Relaxed surfaces of InAs (Fm-3m)

Miller indices refer to the conventional cell with roughly a = 5.8 Å. A slab's termination, or an adsorbate's site, needn't be the most stable one. Unless it was free, the lattice is the bulk crystal's, which may come from another functional.

A (100) slab (3 As and 3 In atoms), relaxed in RPBE:
6
Lattice="4.1074 0 0 0 4.1074 0 0 0 20.1487" pbc="T T F"
As 2.054 2.054 7.167
In 0 0 7.262
As 0 0 10.074
In 2.054 2.054 10.074
In 0 0 12.887
As 2.054 2.054 12.982

A (100) slab with H added as an adsorbate (6 As, 1 H and 6 In atoms), relaxed in RPBE with the first 8 atoms held:
13
Lattice="4.1074 4.1074 0 -4.1074 4.1074 0 0 0 20.1487" pbc="T T F"
As -2.054 2.054 5.917
As 2.054 2.054 5.917
In 0 0 6.012
In 0 4.107 6.012
As 0 0 8.824
In -2.054 2.054 8.824
In 2.054 2.054 8.824
As 0 4.107 8.824
As -2.054 2.054 11.638
In 0 0 11.661
In 0 4.107 11.661
As 2.054 2.054 12.281
H 2.054 2.054 13.82

A (100) slab with OH added as an adsorbate (6 As, 1 H, 6 In and 1 O atoms), relaxed in RPBE with the first 8 atoms held:
14
Lattice="4.1074 4.1074 0 -4.1074 4.1074 0 0 0 20.1487" pbc="T T F"
As -2.054 2.054 5.917
As 2.054 2.054 5.917
In 0 0 6.012
In 0 4.107 6.012
As 0 0 8.824
In -2.054 2.054 8.824
In 2.054 2.054 8.824
As 0 4.107 8.824
In 0.007 0.009 11.64
In 0.007 4.098 11.64
As 2.053 6.161 11.644
As -2.042 6.161 12.347
O 1.918 2.054 14.203
H -1.291 6.161 14.575

A (100) slab with OH added as an adsorbate (6 As, 1 H, 6 In and 1 O atoms), relaxed in RPBE with the first 8 atoms held:
14
Lattice="4.1074 4.1074 0 -4.1074 4.1074 0 0 0 20.1487" pbc="T T F"
As -2.054 2.054 5.917
As 2.054 2.054 5.917
In 0 0 6.012
In 0 4.107 6.012
As 0 0 8.824
In -2.054 2.054 8.824
In 2.054 2.054 8.824
As 0 4.107 8.824
In 0 0.095 11.557
In 0 4.012 11.557
As -1.814 2.054 11.656
O 1.299 2.054 11.684
H -2.004 6.161 12.244
As 0.406 6.161 13.232

A (100) slab (6 As and 6 In atoms), relaxed in RPBE with the first 8 atoms held:
12
Lattice="4.1074 4.1074 0 -4.1074 4.1074 0 0 0 20.1487" pbc="T T F"
As -2.054 2.054 5.917
As 2.054 2.054 5.917
In 0 0 6.012
In 0 4.107 6.012
As 0 0 8.824
In -2.054 2.054 8.824
In 2.054 2.054 8.824
As 0 4.107 8.824
In 0 0 11.652
As -2.054 2.054 11.694
As 2.054 2.053 11.694
In 0 4.107 11.652
